Relaxed structures: R-3c CaCO3(10-14) on R-3c Al2O3(11-23)

2 cells of CaCO3(10-14) on 2 of Al2O3(11-23), with [1-210] along [01-1-1]; the film is strained by +3.2% and −2.5% in the plane and +0.6% along its normal. The learned potential PET-MAD placed the film on the substrate, for up to three pairs of terminations. DFT then relaxed up to 6 Å on each side of the interface, with the rest of the substrate held and the rest of the film rigid, and the same atoms of each slab alone.

The interface (64 Al, 24 C, 24 Ca and 168 O atoms), relaxed in r2SCAN+rVV10:
280
Lattice="5.1145 0 0 -0.7048 15.8492 0 0 0 48" pbc="T T F"
Al 4.416 0.338 7.222
O 2.74 0.616 7.231
Al 1.506 8.262 7.222
O -0.17 8.541 7.231
O 3.431 3.357 7.391
O 4.097 5.739 7.416
O 0.522 11.281 7.391
O 1.187 13.664 7.416
O 1.076 3.881 7.502
O 3.28 11.805 7.502
Al 2.481 4.957 7.576
O 1.599 6.601 7.648
Al -0.429 12.882 7.576
O 3.804 14.526 7.648
O 0.41 1.463 7.729
Al 2.046 2.3 7.716
O 2.614 9.388 7.729
Al 4.251 10.224 7.716
Al 4.71 4.222 8.407
Al 4.776 6.993 8.429
Al 1.8 12.147 8.407
Al 1.866 14.917 8.429
O 2.776 4.918 9.4
O -0.134 12.842 9.4
O 3.492 7.645 9.537
O 0.582 15.57 9.537
Al 0.255 1.388 9.589
O 2.009 2.165 9.558
Al 2.459 9.313 9.589
O 4.213 10.089 9.558
O 3.901 0.231 9.662
O 0.283 5.72 9.704
O 0.991 8.155 9.662
O 2.488 13.644 9.704
Al 2.025 6.515 9.782
Al 4.23 14.44 9.782
O 4.568 3.009 9.876
O 1.658 10.933 9.876
Al 2.791 3.528 10.545
Al -0.119 11.452 10.545
Al 2.469 0.737 10.774
Al 4.674 8.662 10.774
O 0.639 1.24 11.438
O 2.844 9.165 11.438
O 1.324 4.016 11.596
Al 0.209 5.634 11.597
O 1.999 6.443 11.596
O 3.529 11.941 11.596
Al 2.414 13.559 11.597
O 4.204 14.368 11.596
O 3.206 2.07 11.83
Al -0.119 2.879 11.829
O 3.881 4.497 11.83
O 0.296 9.994 11.83
Al 2.086 10.804 11.829
O 0.971 12.421 11.83
O 4.556 7.27 11.999
O 1.647 15.195 11.999
Al 2.766 7.768 12.637
Al -0.143 15.693 12.637
Al 2.439 5.013 12.87
Al -0.471 12.938 12.87
O 0.649 5.512 13.508
O 2.853 13.436 13.508
O 4.233 0.361 13.677
Al 3.119 1.978 13.677
O 4.909 2.788 13.677
O 1.324 8.285 13.677
Al 0.209 9.903 13.677
O 1.999 10.712 13.677
O 1.676 0.841 13.911
O 3.206 6.339 13.911
Al -0.119 7.148 13.91
O 3.881 8.766 13.911
O 0.296 14.263 13.911
Al 2.086 15.073 13.91
O 2.352 3.615 14.08
O 4.556 11.539 14.08
Al 0.561 4.113 14.718
Al 2.766 12.037 14.718
Al 0.234 1.358 14.95
Al 2.439 9.283 14.95
O 3.558 1.856 15.588
O 0.649 9.781 15.588
O 4.233 4.63 15.757
Al 3.119 6.247 15.758
O -0.206 7.057 15.757
O 1.324 12.554 15.757
Al 0.209 14.172 15.758
O 1.999 14.981 15.757
O 1.001 2.683 15.991
Al 2.791 3.493 15.991
O 1.676 5.11 15.991
O 3.206 10.608 15.991
Al -0.119 11.417 15.991
O 3.881 13.035 15.991
O 2.351 7.884 16.16
O -0.558 15.808 16.16
Al 3.471 0.457 16.798
Al 0.561 8.382 16.798
Al 0.234 5.627 17.031
Al 2.439 13.552 17.031
O 3.558 6.125 17.669
O 0.649 14.05 17.669
O 2.029 0.974 17.838
Al 0.914 2.592 17.839
O 2.704 3.401 17.838
O 4.234 8.899 17.838
Al 3.119 10.516 17.839
O -0.206 11.326 17.838
O 4.585 1.453 18.086
O 1.01 6.949 18.078
Al 2.798 7.766 18.09
O 1.678 9.378 18.07
O 3.221 14.874 18.083
Al -0.112 15.697 18.107
O 0.148 4.226 18.244
O 2.363 12.155 18.225
Al 3.441 4.732 18.895
Al 0.55 12.659 18.874
Al 3.118 1.936 19.14
Al 0.224 9.88 19.101
O 1.354 2.454 19.804
O 3.564 10.4 19.753
Al 0.94 6.878 19.922
Al 3.161 14.81 19.932
O 2.015 5.245 19.963
O 2.717 7.694 19.951
O 4.254 13.17 19.955
O -0.188 15.614 19.979
O 3.879 3.289 20.132
Al 0.558 4.083 20.103
O 0.994 11.225 20.091
Al 2.789 12.038 20.078
O 1.709 13.668 20.123
O 4.587 5.748 20.156
O 0.15 8.504 20.323
O 3.065 0.559 20.363
Al 3.48 9.075 21.045
Al 1.26 1.16 21.194
Al 0.358 14.25 21.207
Al 3.235 6.327 21.257
O 0.378 3.977 21.912
O 1.379 6.761 21.864
Al 0.994 11.1 21.893
O 2.64 11.92 21.882
O 3.625 14.616 21.917
Al 3.879 3.132 21.959
O 2.008 9.509 22.034
O 4.883 1.526 22.119
Al 0.563 8.397 22.239
Al 3.484 0.403 22.275
O 3.953 7.63 22.313
O -0.41 10.027 22.329
O 1.098 15.444 22.329
O 2.496 2.049 22.427
O 3.051 4.859 22.517
O 0.289 12.758 22.48
Al 1.314 5.175 22.637
Al 3.679 13.007 22.651
Ca 3.248 9.347 24.035
O 1.042 8.42 24.077
O 3.542 0.111 24.247
O 0.493 5.512 24.183
O 3.264 12.975 24.361
Ca 1.278 14.199 24.599
Ca 1.948 1.873 24.732
C 4.585 0.668 24.845
O 4.574 1.917 25.005
C 0.643 4.61 25.147
Ca 3.237 5.94 25.116
O 1.795 4.074 25.235
C 0.612 7.861 25.17
C 4.006 12.275 25.234
O -0.245 15.796 25.21
O 4.465 7.867 25.424
O 3.72 11.074 25.441
O -0.147 12.854 25.807
O 4.784 4.378 25.882
O 1.438 7.342 25.958
O 2.283 14.131 26.812
O 1.964 1.829 27.036
O 1.671 10.037 27.23
O 3.22 5.95 27.377
Ca -0.283 11.137 27.797
C 2.122 13.303 27.8
O 3.877 1.033 27.883
C 2.587 1.067 27.871
Ca 0.007 3.087 27.893
O 3.618 9.178 27.942
Ca -0.624 14.845 27.878
Ca -0.062 7.22 27.972
C 2.327 9.226 27.963
O 1.269 5.139 28.098
C 2.55 5.093 28.062
O 3.165 12.755 28.332
O 0.966 13.076 28.289
O 1.906 0.347 28.689
O 3.186 4.18 28.716
O 1.694 8.429 28.765
O 0.653 2.916 30.081
O 4.215 6.889 30.124
O 0.301 10.841 30.081
O 3.862 14.813 30.124
Ca 2.627 0.219 30.94
C 0.013 2.193 30.93
Ca 2.452 4.177 30.941
O 1.071 6.146 30.92
C -0.225 6.157 30.941
Ca 2.274 8.144 30.94
C -0.339 10.118 30.93
Ca 2.1 12.102 30.941
C -0.578 14.082 30.941
O 0.719 14.071 30.92
O 3.833 2.215 30.956
O 3.481 10.139 30.956
O 0.688 1.478 31.758
O 4.253 5.436 31.798
O 0.336 9.402 31.758
O 3.9 13.36 31.798
O 2.995 7.771 33.115
O 2.642 15.696 33.115
O 1.794 3.819 33.158
O 1.442 11.744 33.158
Ca 0.031 1.108 33.975
C 2.469 3.088 33.975
O 3.765 3.077 33.954
Ca -0.146 5.075 33.975
C 2.354 7.049 33.964
O 1.06 7.07 33.99
Ca -0.321 9.032 33.975
C 2.116 11.013 33.975
O 3.412 11.001 33.954
Ca -0.499 12.999 33.975
O 0.708 14.994 33.99
C 2.002 14.973 33.964
O 1.832 2.366 34.833
O 3.03 6.333 34.792
O 1.48 10.291 34.833
O 2.677 14.258 34.792
O 0.567 4.82 36.217
O 0.214 12.744 36.217
O 4.477 0.852 36.251
O 4.125 8.777 36.251
C 0.063 0.097 37.02
O 1.346 0.114 36.974
Ca 2.539 2.12 37.01
C -0.102 4.065 37.015
O 3.729 4.121 37.016
Ca 2.358 6.074 37.042
C -0.289 8.021 37.02
O 0.994 8.039 36.974
Ca 2.186 10.045 37.01
C -0.454 11.989 37.015
O 3.377 12.046 37.016
Ca 2.006 13.998 37.042
O 0.523 3.252 37.794
O 4.23 7.229 37.843
O 0.17 11.176 37.794
O 3.878 15.153 37.843
O 3.009 1.93 39.217
O 2.657 9.854 39.217
O 1.867 5.833 39.312
O 1.514 13.758 39.312
Ca -0.059 2.754 40.004
Ca -0.245 6.786 40.005
Ca -0.411 10.679 40.004
Ca -0.597 14.711 40.005
C 2.665 1.013 40.072
C 2.353 4.903 40.093
C 2.313 8.938 40.072
C 2.001 12.828 40.093
O 3.642 4.781 40.184
O 3.289 12.706 40.184
O 1.405 0.798 40.259
O 1.053 8.723 40.259
O 3.583 0.401 40.705
O 3.231 8.325 40.705
O 1.56 4.17 40.753
O 1.208 12.095 40.753

The strained slab of R-3c CaCO3(10-14) alone (24 C, 24 Ca and 72 O atoms), relaxed in r2SCAN+rVV10:
120
Lattice="5.1145 0 0 -0.7048 15.8492 0 0 0 30.24" pbc="T T F"
O 0.94 1.137 6.845
O 0.588 9.061 6.845
O 3.994 4.885 6.889
O 3.642 12.81 6.889
O 1.071 4.521 7.319
O 0.719 12.445 7.319
O 3.965 0.532 7.406
O 3.613 8.457 7.406
C 0.14 0.406 7.502
C -0.184 4.292 7.519
C -0.213 8.33 7.502
C -0.536 12.216 7.519
Ca 2.556 2.564 7.58
Ca 2.373 6.452 7.582
Ca 2.204 10.488 7.58
Ca 2.021 14.377 7.582
O 0.267 7.396 8.284
O -0.085 15.321 8.284
O 4.604 3.374 8.381
O 4.251 11.299 8.38
O 3.018 6.003 9.743
O 2.666 13.927 9.743
O 1.968 2.064 9.792
O 1.616 9.988 9.792
Ca -0.224 7.157 10.547
Ca -0.576 15.081 10.547
C 2.59 1.247 10.572
O 3.875 1.186 10.572
Ca -0.052 3.188 10.58
O 1.139 5.194 10.617
C 2.424 5.212 10.571
O 3.522 9.111 10.572
C 2.238 9.172 10.572
Ca -0.404 11.112 10.58
O 0.787 13.118 10.617
C 2.071 13.137 10.571
O 3.126 4.456 11.34
O 2.773 12.381 11.34
O 1.917 0.489 11.366
O 1.565 8.413 11.366
O 0.653 2.925 12.749
O 0.301 10.85 12.749
O 4.215 6.898 12.791
O 3.862 14.823 12.791
Ca 2.626 0.229 13.608
C 0.013 2.203 13.598
O 3.833 2.224 13.624
Ca 2.452 4.186 13.609
C -0.225 6.167 13.609
O 1.071 6.155 13.588
Ca 2.274 8.153 13.608
C -0.339 10.127 13.598
O 3.481 10.148 13.624
Ca 2.099 12.111 13.609
C -0.578 14.091 13.609
O 0.718 14.08 13.588
O 0.688 1.487 14.426
O 0.335 9.412 14.426
O 4.252 5.445 14.466
O 3.9 13.37 14.466
O 1.794 3.829 15.826
O 2.995 7.781 15.783
O 1.441 11.753 15.826
O 2.642 15.705 15.783
Ca 0.031 1.117 16.643
C 2.468 3.097 16.643
O 3.764 3.086 16.622
Ca -0.147 5.084 16.642
C 2.354 7.058 16.632
Ca -0.321 9.041 16.643
C 2.116 11.022 16.643
O 3.412 11.01 16.622
Ca -0.499 13.008 16.642
C 2.002 14.982 16.632
O 1.06 7.079 16.658
O 0.708 15.004 16.658
O 1.832 2.376 17.5
O 3.029 6.342 17.46
O 1.479 10.3 17.5
O 2.677 14.267 17.46
O 4.477 0.862 18.919
O 0.566 4.829 18.885
O 4.125 8.786 18.919
O 0.214 12.754 18.885
O 1.346 0.123 19.641
O 0.993 8.048 19.641
C 0.063 0.106 19.688
Ca 2.538 2.13 19.678
C -0.102 4.074 19.683
O 3.729 4.13 19.684
Ca 2.358 6.083 19.709
C -0.29 8.031 19.688
Ca 2.186 10.054 19.678
C -0.455 11.998 19.683
O 3.377 12.055 19.684
Ca 2.005 14.008 19.709
O 0.522 3.261 20.462
O 4.23 7.238 20.511
O 0.17 11.186 20.462
O 3.878 15.162 20.511
O 3.009 1.939 21.884
O 2.656 9.864 21.884
O 1.867 5.842 21.979
O 1.514 13.767 21.979
C 2.665 1.022 22.74
Ca -0.059 2.763 22.672
Ca -0.245 6.795 22.673
C 2.312 8.947 22.74
Ca -0.412 10.688 22.672
Ca -0.597 14.72 22.673
C 2.353 4.912 22.761
C 2 12.837 22.761
O 1.405 0.807 22.927
O 3.641 4.791 22.852
O 1.052 8.732 22.927
O 3.289 12.715 22.852
O 3.583 0.41 23.373
O 1.56 4.179 23.421
O 3.23 8.335 23.373
O 1.207 12.104 23.421
